Relaxed structures from a DFT study of interstitial O near the interface of HfO2/SiO2 on Si(110)

They can include metastable forms and reference structures, such as a clean host or a free molecule. Learned potentials proposed many of the starting structures, and made any amorphous part.

A periodic cell (H8Hf68O261Si244, charge -1, net moment 1 μB), relaxed in HSE06:
581
Lattice="10.8885 11.549 0 -10.8885 11.549 0 -0.6497 0.8591 35.8661" pbc="T T T"
Si 2.377 5.879 0.191
Si -8.349 9.854 0.238
Si 2.384 17.402 0.182
Si -2.877 6.015 0.265
Si 1.154 7.936 0.34
Si 6.678 7.949 0.303
Si -4.195 7.983 0.272
Si 2.529 9.88 0.259
Si -3 10.045 0.347
Si 6.768 15.509 0.347
Si -2.881 17.538 0.311
Si 1.16 19.456 0.32
Si 7.845 10.009 0.414
Si -4.142 15.511 0.385
Si 1.097 3.952 0.536
Si -9.673 11.762 0.544
Si -4.404 11.934 0.539
Si 8.092 13.577 0.514
Si -8.324 13.684 0.453
Si 2.572 13.691 0.491
Si 1.215 11.784 0.58
Si 6.467 11.928 0.553
Si -2.796 13.601 0.55
Si 1.094 15.494 0.56
Si 3.896 5.962 2.106
Si 3.918 17.51 2.086
Si -5.6 7.911 2.191
Si 5.276 7.897 2.215
Si -7.023 9.798 2.226
Si 3.872 9.798 2.234
Si -1.561 5.98 2.264
Si -0.183 7.923 2.301
Si -1.578 9.856 2.279
Si -5.565 15.616 2.293
Si 5.352 15.619 2.274
Si -1.565 17.529 2.297
Si -0.18 19.464 2.291
Si -1.577 21.396 2.305
Si -0.129 0.163 2.45
Si -1.457 2.092 2.413
Si -0.205 4.055 2.443
Si -5.731 11.754 2.409
Si 5.154 11.757 2.427
Si -6.986 13.723 2.375
Si -1.466 13.652 2.446
Si 3.92 13.736 2.394
Si -0.143 11.723 2.465
Si -0.208 15.607 2.466
Si 2.567 5.984 4.129
Si 2.582 17.535 4.117
Si -2.891 5.997 4.201
Si -4.285 7.892 4.163
Si 1.172 7.892 4.222
Si 6.6 7.891 4.181
Si -8.336 9.793 4.202
Si -2.914 9.811 4.215
Si 2.551 9.793 4.205
Si 7.978 9.805 4.237
Si -4.269 11.735 4.247
Si -4.251 15.621 4.239
Si 6.653 15.62 4.227
Si -2.9 17.543 4.224
Si 1.177 19.438 4.212
Si 1.187 4.085 4.31
Si -9.658 11.731 4.308
Si 1.235 11.736 4.311
Si 6.629 11.735 4.253
Si -8.365 13.704 4.27
Si -2.926 13.67 4.273
Si 2.527 13.711 4.278
Si 7.976 13.667 4.253
Si 1.195 15.641 4.319
Si -1.543 5.987 6.134
Si 3.896 5.976 6.102
Si -5.62 7.889 6.097
Si 5.262 7.888 6.109
Si -6.966 9.811 6.126
Si -1.545 9.811 6.144
Si 3.922 9.813 6.13
Si -5.622 15.61 6.143
Si 5.276 15.61 6.132
Si -1.544 17.535 6.147
Si 3.904 17.526 6.094
Si -1.536 2.127 6.176
Si -0.183 4.065 6.221
Si -0.166 7.894 6.156
Si -5.626 11.747 6.152
Si -0.182 11.742 6.163
Si 5.267 11.748 6.154
Si 10.706 11.739 6.162
Si -6.971 13.684 6.156
Si -1.537 13.678 6.184
Si 3.923 13.685 6.161
Si -0.181 15.616 6.227
Si -0.162 19.439 6.152
Si -1.542 21.356 6.159
Si -2.913 5.982 8.037
Si -4.291 7.889 8.027
Si 6.595 7.887 8.036
Si -9.674 11.742 8.026
Si 1.215 11.744 8.028
Si -2.915 17.531 8.047
Si 1.195 4.049 8.139
Si 2.562 5.964 8.07
Si 1.216 7.904 8.061
Si -8.317 9.821 8.062
Si -2.928 9.809 8.062
Si 2.571 9.823 8.065
Si 7.961 9.806 8.072
Si -4.271 11.752 8.066
Si 6.619 11.751 8.069
Si -8.329 13.68 8.072
Si -2.902 13.678 8.109
Si 2.562 13.681 8.076
Si 7.986 13.678 8.103
Si -4.266 15.599 8.064
Si 1.198 15.599 8.142
Si 6.625 15.599 8.058
Si 2.568 17.512 8.064
Si 1.218 19.45 8.059
Si -1.484 5.995 9.896
Si -5.653 7.885 9.946
Si -0.202 11.728 9.865
Si -1.485 17.544 9.903
Si -0.204 23.276 9.862
Si -1.497 2.121 10.009
Si 3.901 5.929 10.032
Si -0.151 7.917 9.963
Si 5.233 7.884 9.955
Si -6.991 9.824 10.024
Si -1.548 9.817 9.969
Si 3.898 9.825 10.029
Si -5.635 11.752 9.978
Si 5.254 11.751 9.979
Si -7.009 13.685 10.02
Si -1.495 13.67 10.012
Si 3.882 13.685 10.023
Si -5.595 15.575 10.003
Si 5.295 15.576 9.999
Si 3.904 17.48 10.028
Si -0.15 19.464 9.963
Si -1.547 21.363 9.975
Si -0.174 4.069 10.067
Si -0.172 15.619 10.069
Si -9.779 11.73 11.744
Si 1.113 11.729 11.747
Si -2.81 5.998 11.785
Si -4.193 7.877 11.767
Si 6.694 7.877 11.776
Si -8.533 13.715 11.846
Si 2.358 13.715 11.85
Si -4.042 15.569 11.793
Si 6.846 15.571 11.791
Si -2.813 17.546 11.789
Si 1.232 7.863 11.867
Si -2.867 9.824 11.928
Si 8.022 9.823 11.934
Si -4.232 11.768 11.85
Si 6.656 11.766 11.851
Si 1.23 19.41 11.869
Si 2.533 5.936 11.985
Si -8.386 9.839 11.955
Si 2.507 9.839 11.962
Si -2.792 13.604 11.973
Si 8.092 13.604 11.971
Si 2.536 17.486 11.983
Si 1.017 4.066 12.121
Si 1.02 15.616 12.121
Si -5.525 15.649 13.513
Si 5.365 15.649 13.515
Si -5.751 11.977 13.599
Si 5.14 11.978 13.602
Si -7.06 13.891 13.588
Si 3.831 13.891 13.592
Si -5.512 8.006 13.663
Si 5.377 8.006 13.674
Si -6.806 9.914 13.722
Si 4.085 9.916 13.735
Si -0.14 11.707 13.694
Si -0.145 23.262 13.69
Si -1.619 5.992 13.789
Si 4.065 6.005 13.791
Si -0.089 7.779 13.771
Si -1.41 9.684 13.826
Si -1.622 17.537 13.791
Si 4.067 17.553 13.791
Si -0.094 19.325 13.773
Si -1.41 21.235 13.832
Si -1.683 1.895 14.099
Si -0.463 3.986 14.136
Si -1.673 13.444 14.097
Si -0.455 15.537 14.136
O -9.67 11.877 14.655
O 1.224 11.852 14.66
H -2.61 6.203 14.879
O -4.543 8.345 14.941
H -5.042 12.214 14.857
H 5.857 12.22 14.855
H -2.611 17.746 14.884
O 6.347 8.34 14.954
O -7.599 14.334 15.113
O 3.293 14.335 15.118
O 0.823 7.803 15.168
O -5.259 15.505 15.178
O 5.633 15.506 15.18
O 0.812 19.332 15.175
O 3.509 5.473 15.28
O -2.144 9.321 15.262
O -7.055 9.679 15.342
O 3.512 17.024 15.281
O -2.147 20.877 15.267
O 3.847 9.688 15.359
O -2.647 13.022 15.381
O 8.24 13.019 15.39
O 0.224 4.221 15.641
O 0.237 15.777 15.638
Si -6.779 15.58 15.834
Si 4.114 15.582 15.837
Si -3.62 9.226 15.925
Si 7.268 9.227 15.934
O -4.03 10.79 16.101
O 6.852 10.79 16.111
Si -9.638 11.53 16.221
Si 1.254 11.527 16.231
O 0.429 21.694 16.336
O 0.425 10.147 16.371
Si 0.905 20.164 16.548
Si 0.911 8.615 16.553
Si -3.256 12.13 16.618
Si 7.626 12.131 16.628
Si -7.459 9.887 16.871
Si 3.437 9.889 16.888
O -8.192 11.333 16.896
O 2.698 11.332 16.913
O -10.373 12.681 17.014
O 0.528 12.699 17.005
Si -0.151 4.485 17.182
O 2.404 8.663 17.171
Si -0.132 16.05 17.178
O 2.398 20.213 17.166
O -1.508 5.362 17.343
O -3.71 8.481 17.335
O 7.184 8.486 17.346
O -1.491 16.925 17.338
O -6.831 15.464 17.418
O 4.061 15.467 17.422
O -4.334 12.965 17.514
O 6.55 12.969 17.525
O -2.074 11.653 17.614
O 8.802 11.65 17.631
O -0.063 8.017 17.661
O -0.072 19.593 17.668
O -0.473 3.147 18.017
O 1.035 5.245 17.974
O -0.448 14.713 18.019
O 1.054 16.819 17.965
O -6.375 9.893 18.067
O 4.515 9.894 18.09
Si 0.49 1.924 18.396
Si 0.506 13.482 18.392
O -3.839 5.895 18.635
O -3.828 17.442 18.633
Si -2.252 5.752 18.702
Si -2.24 17.307 18.696
O -8.945 13.866 18.997
O 1.96 13.867 18.998
O -1.901 7.327 19.146
Si -4.345 13.36 19.095
Si 6.533 13.359 19.108
Hf -4.027 7.944 19.177
Si -0.401 7.993 19.219
O -1.897 18.88 19.155
Hf -4.024 19.489 19.187
Si -0.403 19.56 19.228
O -3.569 14.733 19.314
O 7.317 14.728 19.336
Hf -7.216 15.267 19.341
Hf 3.674 15.267 19.346
Hf -1.728 11.134 19.471
Hf 9.134 11.14 19.493
O -0.091 1.011 19.635
Si 1.242 5.524 19.579
O -6.111 7.895 19.649
Si -6.65 9.472 19.632
O -0.073 12.562 19.625
Si 1.261 17.1 19.569
O 4.794 7.905 19.682
Si 4.239 9.475 19.656
O -5.85 13.605 19.738
O 5.029 13.61 19.749
O 2.825 5.545 19.801
O -3.131 9.633 19.835
O 2.844 17.117 19.797
O -0.484 9.432 19.949
O 7.733 9.633 19.863
O -3.579 12.177 19.946
O 0.593 6.972 19.962
O 7.284 12.172 19.964
O 0.605 18.543 19.959
O -0.5 20.996 19.962
O -1.893 4.994 20.084
O -8.127 9.81 20.129
O 2.753 9.795 20.139
O -1.881 16.539 20.072
O 0.588 15.932 20.448
O 0.564 4.363 20.465
O -5.859 16.345 20.501
O 5.03 16.34 20.507
Hf -3.884 4.557 20.729
O -5.599 10.112 20.671
O 5.257 10.138 20.715
Hf -3.88 16.108 20.71
O -4.175 6.733 21.006
O -4.161 18.272 21.012
Hf -9.26 13.006 21.068
Hf 1.643 13.003 21.067
O -7.865 14.49 21.114
O 3.022 14.498 21.126
Hf 4.51 18.202 21.425
Hf 4.526 6.647 21.465
O -1.818 11.28 21.505
O 9.046 11.298 21.529
Hf -3.935 10.76 21.558
Hf 6.931 10.767 21.598
O -7.695 12.027 21.787
O 3.204 12.029 21.788
Hf -0.778 4.688 21.929
Hf -0.768 16.225 21.905
O 3.12 7.966 22.035
O -10.151 11.196 21.985
O 0.753 11.193 21.98
Hf -6.272 13.651 21.967
Hf 4.61 13.657 21.993
O -4.471 14.614 22.035
O 3.098 19.516 22.005
O -1.316 7.436 22.099
Hf -8.381 9.998 22.143
O 6.408 14.615 22.063
O -1.314 19.009 22.102
Hf -0.864 9.428 22.223
Hf 2.518 9.993 22.154
Hf -0.876 20.999 22.242
O -2.805 5.041 22.521
O -3.068 9.204 22.546
O -2.787 16.577 22.51
O -5.202 11.989 22.572
O 5.684 12.011 22.634
O -3.083 20.758 22.567
O -1.423 2.907 22.709
O -1.389 14.438 22.66
O 1.029 2.156 22.81
O 3.448 5.582 22.836
Hf -3.135 7.132 22.808
O 1.056 13.694 22.823
O 3.423 17.133 22.792
Hf -3.124 18.68 22.815
O 0.978 8.78 22.944
O 0.558 5.553 22.977
O 0.55 17.101 22.974
O 0.97 20.341 22.952
O -5.263 7.406 23.102
O 5.643 7.411 23.108
Hf -0.736 0.896 23.248
Hf -0.71 12.424 23.231
Hf 1.803 18.532 23.448
Hf 1.816 6.975 23.476
O -7.058 9.999 23.735
O -7.108 14.432 23.696
Hf -3.26 14.476 23.712
O 3.775 14.454 23.722
O 3.824 10.029 23.761
Hf 7.593 14.47 23.762
O -1.084 10.487 23.876
O -2.601 12.547 23.853
O 8.258 12.556 23.906
O -1.098 22.051 23.898
Hf -5.866 11.673 24.526
O -4.878 16.242 24.451
O 5.995 16.243 24.454
Hf 4.031 16.408 24.541
Hf -5.975 8.492 24.638
Hf 4.903 8.49 24.644
O -4.563 10.115 24.603
Hf 5.003 11.677 24.594
Hf -6.846 16.325 24.57
O 6.323 10.136 24.659
O -4.765 13.4 24.712
Hf -8.959 13.841 24.735
Hf 1.936 13.855 24.743
O -2.547 6.748 24.753
O 6.07 13.428 24.814
O -2.528 18.288 24.751
O 3.361 18.666 24.822
O 3.351 7.155 24.851
O -10.675 12.713 25.004
O 0.219 12.701 25.01
O -7.727 12.284 25.157
O 2.074 4.279 25.25
O 3.156 12.335 25.264
O 2.116 15.838 25.28
O 0.719 18.362 25.349
O 0.687 6.81 25.361
Hf -2.594 10.543 25.42
Hf 8.312 10.564 25.472
O -2.9 15.087 25.611
O -2.924 3.532 25.658
Hf -3.717 5.454 26.018
O -5.006 7.093 26.01
O -1.173 9.227 26.003
Hf -3.724 17.006 26.028
O -5.007 18.637 26.014
O -1.177 20.761 26.02
Hf -1.078 7.346 26.129
Hf -1.059 18.885 26.115
O -1.997 12.048 26.473
O 8.951 12.05 26.511
O 3.89 5.404 26.634
O -6.343 9.25 26.615
O 4.505 9.222 26.594
O -5.573 11.818 26.595
O 5.269 11.816 26.658
Hf -4.413 13.925 26.66
O 3.912 16.987 26.666
Hf 1.75 5.664 26.812
Hf 6.459 13.909 26.762
O -6.429 14.24 26.776
Hf 1.777 17.259 26.817
O -9.237 13.584 26.86
O 1.616 13.611 26.884
O -3.531 9.86 27.068
O 7.378 9.893 27.131
Hf -10.911 12.124 27.082
Hf -0.094 12.085 27.055
O 4.422 14.121 27.222
O -2.281 6.128 27.323
Hf -7.535 12.371 27.281
O -2.268 17.703 27.326
O -9.112 10.869 27.365
O 1.724 10.858 27.39
Hf 3.262 12.358 27.417
O -4.617 15.838 27.409
O 6.236 15.843 27.402
Hf 4.442 7.291 27.466
Hf -6.393 7.361 27.485
O 0.172 4.7 27.643
O 2.432 7.559 27.605
O 0.169 16.241 27.573
O 2.487 19.119 27.611
Hf 5.693 10.181 27.919
O -0.143 7.451 27.991
Hf -5.153 10.239 27.96
O -0.068 18.974 27.963
Hf 1.111 9.051 28.274
Hf 1.153 20.627 28.27
Hf -6.505 15.606 28.373
Hf 4.415 15.753 28.431
O -0.286 1.797 28.527
O 2.48 4.663 28.498
O -0.531 10.47 28.486
O -4.235 13.282 28.515
O -0.412 13.332 28.478
O 6.87 13.268 28.549
O 2.478 16.122 28.479
O -0.444 22.032 28.521
Hf 1.054 14.616 28.69
Hf 1.192 3.072 28.839
O -7.673 13.746 28.819
O 5.341 8.469 28.914
Hf -1.103 5.676 29.001
O -5.499 8.52 28.966
O -6.675 11.435 28.982
O 4.295 11.433 29.02
Hf -1.096 17.249 28.985
O -6.016 17.553 29.021
O 4.925 17.625 29.048
O 2.641 13.385 29.262
O -2.925 11.387 29.545
O 8.132 11.399 29.696
O -2.67 4.7 29.753
Si -1.486 10.679 29.791
O -2.608 16.217 29.753
Si -3.685 12.775 29.94
Si -1.311 22.265 29.883
Si 7.349 12.775 29.999
O 1.721 8.988 30.086
O 0.213 15.9 30.137
O 1.748 20.51 30.082
O 0.143 4.305 30.208
O -1.893 9.236 30.298
O -6.097 14.913 30.341
O 4.659 14.855 30.335
O -1.645 20.823 30.441
O -1.139 6.838 30.616
Hf 5.36 7.184 30.604
Hf 4.116 12.698 30.588
Hf -6.864 12.758 30.57
O -8.827 13.741 30.55
O -2.626 13.78 30.609
O -1.136 18.367 30.611
Hf -5.536 7.224 30.667
O 8.323 13.834 30.712
O -0.598 11.49 30.865
O -4.925 12.473 30.911
O 6.042 12.481 30.9
O -0.382 23.116 30.887
O -3.661 19.139 30.965
Si -2.754 3.844 31.11
O -3.682 7.494 31.15
Si -2.722 15.325 31.085
Si -2.136 7.941 31.207
Si -2.112 19.496 31.198
O 3.999 8.39 31.322
O -6.907 8.394 31.396
Si 2.416 8.501 31.481
Si 2.389 20.035 31.505
O 0.411 13.846 31.622
Si 0.062 15.435 31.698
Si -5.661 15.639 31.743
Si 5.142 15.621 31.732
O 4.743 17.157 31.719
Si -0.021 3.958 31.803
O -6.031 17.184 31.774
O 1.8 7.073 31.922
O -4.06 15.529 31.949
O 6.737 15.527 31.902
O 1.782 18.587 31.916
O 0.222 2.392 32.021
O -7.543 11.72 32.135
O 3.281 11.821 32.135
Si -0.271 12.442 32.107
O -1.481 15.626 32.108
O -1.574 4.26 32.158
Si -11.135 12.424 32.234
O 1.06 4.731 32.719
O -1.848 8.412 32.734
O 2.055 9.521 32.669
O 1.108 16.194 32.667
O 1.983 21.045 32.682
O -6.428 14.687 32.84
O 4.403 14.663 32.839
O -1.951 19.829 32.775
O -1.627 12.697 32.945
O 9.2 12.436 32.971
Si -8.578 11.014 33.137
Si 2.267 11.048 33.126
O 0.819 11.747 33.057
Si 1.289 6.257 33.202
O -10.005 11.764 33.164
Si 1.279 17.735 33.178
O -0.161 6.715 33.722
O -0.192 18.149 33.676
Si -1.317 7.754 34.084
Si -1.326 19.199 34.093
O 2.28 6.463 34.495
Si 8.906 12.611 34.533
Si -1.931 12.716 34.519
Si -6.532 14.626 34.454
Si 4.338 14.612 34.464
O 2.256 17.952 34.479
O -8.117 10.905 34.712
O 2.704 10.983 34.701
O -2.498 6.956 34.853
H -5.746 8.814 34.948
O -2.722 11.352 34.916
O 8.097 13.97 34.919
O -8.076 14.625 34.934
O -2.469 18.416 34.926
H 5.132 8.793 34.975
O -0.67 8.893 35.039
O 8.132 11.26 34.984
O 5.013 13.245 35.029
O -5.856 13.26 35.024
O -2.734 14.055 34.967
O 2.8 14.627 34.956
O -5.788 15.972 34.993
O 5.105 15.958 34.967
O -0.643 20.357 34.998
O -0.503 12.793 35.232
O -0.563 1.22 35.251
H -0.514 4.65 35.277
H -0.502 16.169 35.293
